Relaxed structures: P-4m2 Si3Ge(112) [diamond structure (110)] on F-43m TmNiSb(110)

2 cells of Si3Ge(112) on 3 of TmNiSb(110), with [11-1] along [1-1-2]; the film is strained by −1.3% and −1.6% in the plane and +0.9% along its normal. The learned potential PET-MAD placed the film on the substrate, for up to three pairs of terminations. DFT then relaxed up to 6 Å on each side of the interface, with the rest of the substrate held and the rest of the film rigid, and the same atoms of each slab alone.

The interface (Ge24H8Ni30Sb30Si72Tm30), relaxed in r2SCAN+rVV10:
194
Lattice="4.4076 6.2332 0 -8.8151 6.2332 0 0 0 60.48" pbc="T T F"
Tm -2.207 3.171 7.709
Tm 2.201 3.171 7.709
Sb -6.612 6.293 7.655
Sb -2.204 6.293 7.655
Sb 2.203 6.293 7.655
Tm -2.207 9.404 7.709
Ni -0.004 1.489 7.908
Ni -4.411 7.723 7.908
Ni -0.004 7.723 7.908
Tm 0 0.003 9.987
Sb -4.41 3.13 9.962
Sb -0.002 3.13 9.962
Ni -2.204 4.648 9.981
Ni 2.203 4.648 9.981
Tm -4.407 6.236 9.987
Tm 0 6.236 9.987
Sb -4.41 9.363 9.962
Ni -2.204 10.881 9.981
Ni 0 1.558 12.23
Tm -2.204 3.117 12.23
Tm 2.204 3.117 12.23
Sb -6.611 6.233 12.23
Sb -2.204 6.233 12.23
Sb 2.204 6.233 12.23
Ni -4.408 7.792 12.23
Ni 0 7.792 12.23
Tm -2.204 9.35 12.23
Tm 0 0 14.434
Sb -4.408 3.117 14.434
Sb 0 3.117 14.434
Ni -6.611 4.675 14.434
Ni -2.204 4.675 14.434
Ni 2.204 4.675 14.434
Tm -4.408 6.233 14.434
Tm 0 6.233 14.434
Sb -4.408 9.35 14.434
Ni 0 1.558 16.638
Tm -2.204 3.117 16.638
Tm 2.204 3.117 16.638
Sb -6.611 6.233 16.638
Sb -2.204 6.233 16.638
Sb 2.204 6.233 16.638
Ni -4.408 7.792 16.638
Ni 0 7.792 16.638
Tm -2.204 9.35 16.638
Tm 0 0 18.841
Sb -4.408 3.117 18.841
Sb 0 3.117 18.841
Ni -6.611 4.675 18.841
Ni -2.204 4.675 18.841
Ni 2.204 4.675 18.841
Tm -4.408 6.233 18.841
Tm 0 6.233 18.841
Sb -4.408 9.35 18.841
Ni 0 1.558 21.045
Tm -2.204 3.117 21.045
Tm 2.204 3.117 21.045
Sb -6.611 6.233 21.045
Sb -2.204 6.233 21.045
Sb 2.204 6.233 21.045
Ni -4.408 7.792 21.045
Ni 0 7.792 21.045
Tm -2.204 9.35 21.045
Sb 0.002 3.119 23.217
Ni -2.205 4.689 23.234
Ni 2.2 4.683 23.233
Tm -4.388 6.243 23.261
Tm -0.013 6.244 23.259
Tm 4.399 6.231 23.25
Sb -4.381 9.354 23.276
Sb -0.028 9.35 23.275
Ni -2.196 10.89 23.259
Ni -0.017 1.568 25.431
Tm -2.169 3.102 25.374
Tm 2.183 3.12 25.398
Sb -6.591 6.276 25.407
Sb -2.178 6.245 25.51
Sb 2.14 6.227 25.465
Ni -4.37 7.811 25.51
Ni -0.018 7.79 25.521
Tm -2.207 9.412 25.597
Sb -4.24 3.135 27.563
Sb -0.029 3.143 27.597
Ni -2.145 4.676 27.565
Ni 2.108 4.714 27.573
Tm -4.405 12.384 27.563
Sb -4.549 9.299 27.669
Tm -4.438 6.193 27.756
Tm -0.019 6.266 27.919
Ni -2.302 10.3 28.722
Si 2.64 4.921 29.766
Ge -2.415 5.574 29.762
Si 0.516 1.624 29.897
Si -2.217 8.117 29.902
Ge -6.084 8.762 30.038
Si 0.066 8.616 30.127
Si -3.747 11.591 30.071
Si -4.853 4.644 30.17
Si -1.006 4.831 31.73
Si -0.757 2.467 31.785
Ge 1.348 5.522 31.761
Si 1.46 7.874 31.868
Si -5.243 7.88 32.09
Ge -3.022 8.645 32.081
Si -5.35 5.568 32.214
Si -3.103 11.022 32.212
Si 0.201 1.742 33.859
Si 2.296 4.784 33.882
Si -1.895 5.521 33.856
Ge 0.322 8.642 33.877
Si -6.404 8.696 33.943
Si -4.097 4.772 33.973
Si -1.915 7.85 33.984
Ge -4.313 11.844 34.018
Ge -0.859 2.449 35.886
Si -0.874 4.814 35.861
Ge -5.267 5.566 35.886
Si 1.339 5.556 35.874
Si -5.281 7.931 35.861
Si 1.323 7.886 35.898
Si -3.068 8.672 35.874
Si -3.085 11.003 35.898
Si 2.427 4.807 37.818
Ge -1.966 5.558 37.842
Si -1.981 7.924 37.818
Ge -6.374 8.675 37.842
Si 0.232 8.665 37.831
Si -4.175 11.782 37.831
Si 0.216 1.646 37.855
Si -4.192 4.762 37.855
Si -0.875 2.425 39.788
Si -0.891 4.755 39.811
Si -5.282 5.541 39.788
Ge 1.334 5.551 39.799
Si -5.299 7.872 39.811
Si 1.32 7.916 39.775
Ge -3.073 8.668 39.799
Si -3.088 11.033 39.775
Si 0.213 1.676 41.732
Si -4.195 4.792 41.732
Si -1.982 5.534 41.745
Si -6.389 8.651 41.745
Si 2.409 4.748 41.768
Si -1.998 7.864 41.768
Ge 0.227 8.661 41.756
Ge -4.18 11.777 41.756
Ge -0.88 2.42 43.713
Si -0.894 4.785 43.688
Ge -5.287 5.537 43.713
Si 1.319 5.527 43.701
Si -5.302 7.902 43.688
Si 1.302 7.857 43.725
Si -3.089 8.643 43.701
Si -3.105 10.974 43.725
Si 2.406 4.778 45.645
Si -2.001 7.894 45.645
Si 0.195 1.617 45.682
Si -4.212 4.733 45.682
Ge -1.987 5.529 45.669
Ge -6.394 8.646 45.669
Si 0.212 8.636 45.658
Si -4.196 11.753 45.658
Si -0.884 2.406 47.609
Si -0.907 4.732 47.636
Si -5.291 5.523 47.609
Ge 1.318 5.536 47.62
Si -5.314 7.849 47.636
Si 1.315 7.902 47.592
Ge -3.089 8.653 47.62
Si -3.092 11.018 47.592
Si 0.21 1.669 49.55
Si 2.403 4.737 49.583
Si -4.198 4.786 49.55
Si -1.987 5.526 49.556
Si -2.005 7.854 49.583
Si -6.394 8.643 49.556
Ge 0.228 8.648 49.577
Ge -4.18 11.764 49.577
Ge -0.882 2.437 51.514
Si -0.897 4.793 51.494
Si 1.311 5.52 51.498
Ge -5.29 5.554 51.514
Si 1.324 7.84 51.528
Si -5.304 7.91 51.494
Si -3.097 8.636 51.498
Si -3.084 10.957 51.528
H -0.102 1.92 52.732
H -4.509 5.037 52.732
H 2.016 4.986 52.704
H -1.621 5.316 52.693
H -2.392 8.103 52.704
H -6.028 8.432 52.693
H 0.582 8.363 52.713
H -3.826 11.48 52.713

The strained slab of P-4m2 Si3Ge(112) [diamond structure (110)] alone (Ge24H8Si72), relaxed in r2SCAN+rVV10:
104
Lattice="4.4076 6.2332 0 -8.8151 6.2332 0 0 0 38.4" pbc="T T F"
Ge -1.723 5.355 7.624
Ge -6.13 8.473 7.624
Si 0.381 8.598 7.854
Si -4.027 11.717 7.855
Si 0.598 1.475 8.519
Si 2.788 4.47 8.492
Si -3.81 4.589 8.52
Si -1.619 7.585 8.493
Si -0.96 4.825 9.94
Si -5.368 7.941 9.94
Si 1.358 7.912 9.898
Si -3.05 11.028 9.898
Si -0.86 2.485 10.01
Ge 1.318 5.538 9.985
Si -5.268 5.6 10.01
Ge -3.09 8.654 9.986
Si 0.237 1.686 11.948
Si -4.17 4.803 11.948
Si -1.965 5.563 11.937
Si -6.372 8.68 11.937
Ge 0.269 8.657 11.918
Ge -4.139 11.773 11.918
Si 2.425 4.777 11.981
Si -1.982 7.894 11.981
Ge -0.86 2.453 13.917
Si -0.874 4.818 13.893
Ge -5.267 5.569 13.917
Si 1.339 5.559 13.906
Si -5.282 7.934 13.893
Si 1.322 7.89 13.929
Si -3.069 8.676 13.906
Si -3.085 11.006 13.929
Si 2.426 4.81 15.85
Si -1.981 7.927 15.85
Si 0.215 1.649 15.886
Si -4.192 4.766 15.886
Ge -1.967 5.562 15.874
Ge -6.374 8.678 15.874
Si 0.232 8.668 15.862
Si -4.176 11.785 15.862
Si -0.875 2.428 17.819
Si -0.892 4.758 17.843
Si -5.283 5.545 17.819
Ge 1.334 5.554 17.831
Si -5.299 7.875 17.843
Si 1.319 7.92 17.806
Ge -3.074 8.671 17.831
Si -3.088 11.036 17.806
Si 0.212 1.679 19.763
Si -4.195 4.796 19.763
Si 2.409 4.751 19.799
Si -1.982 5.537 19.776
Si -1.999 7.868 19.799
Si -6.39 8.654 19.776
Ge 0.227 8.664 19.787
Ge -4.181 11.78 19.787
Ge -0.88 2.423 21.744
Si -0.895 4.788 21.72
Ge -5.288 5.54 21.744
Si 1.318 5.53 21.733
Si -5.302 7.905 21.72
Si -3.089 8.647 21.733
Si 1.302 7.861 21.756
Si -3.106 10.977 21.756
Si 0.195 1.62 23.713
Si -4.213 4.737 23.713
Si 2.406 4.781 23.677
Ge -1.987 5.533 23.701
Si -2.002 7.898 23.677
Ge -6.395 8.649 23.701
Si 0.211 8.639 23.689
Si -4.196 11.756 23.689
Si -0.884 2.409 25.641
Si -5.292 5.526 25.641
Si 1.315 7.905 25.623
Si -3.093 11.021 25.623
Si -0.907 4.736 25.667
Ge 1.318 5.539 25.651
Si -5.315 7.852 25.667
Ge -3.09 8.656 25.651
Si 0.21 1.672 27.581
Si 2.402 4.74 27.614
Si -4.198 4.789 27.581
Si -1.987 5.529 27.588
Si -2.005 7.857 27.614
Si -6.395 8.646 27.588
Ge 0.227 8.651 27.608
Ge -4.18 11.768 27.608
Ge -0.883 2.441 29.545
Si -0.897 4.797 29.526
Si 1.31 5.523 29.529
Ge -5.29 5.557 29.545
Si -5.305 7.913 29.526
Si -3.097 8.64 29.529
Si 1.323 7.844 29.559
Si -3.084 10.96 29.559
H 2.016 4.989 30.735
H -1.621 5.319 30.724
H -2.392 8.106 30.735
H -6.029 8.436 30.724
H 0.581 8.366 30.744
H -3.826 11.483 30.744
H -0.102 1.923 30.763
H -4.51 5.04 30.763
